Relaxed surfaces of GeAlSe (R-3m)

Miller indices refer to the conventional cell with roughly a = 3.9 Å, c = 33.1 Å. A slab's termination, or an adsorbate's site, needn't be the most stable one. Unless it was free, the lattice is the bulk crystal's, which may come from another functional.

A (0001) slab (2 Al, 2 Ge and 2 Se atoms), relaxed in r2SCAN+rVV10:
6
Lattice="3.859 0 0 -1.9295 3.342 0 0 0 21.8453" pbc="T T F"
Se 0 0 6.96
Al 1.93 1.114 8.031
Ge 1.93 1.114 10.473
Ge 0 2.228 11.372
Al 0 2.228 13.814
Se 0 0 14.885

A (0001) slab (4 Al, 4 Ge and 4 Se atoms), relaxed in r2SCAN+rVV10 with the first 8 atoms held:
12
Lattice="3.859 0 0 -1.9295 3.342 0 0 0 33.1095" pbc="T T F"
Ge 1.93 1.114 10.473
Ge 0 2.228 11.372
Al 0 2.228 13.814
Se 0 0 14.885
Se 0 2.228 18.224
Al 0 0 19.295
Ge 0 0 21.737
Ge 1.93 1.114 22.637
Se 0 0 6.96
Al 1.93 1.114 8.031
Al 1.93 1.114 25.078
Se 0 2.228 26.15
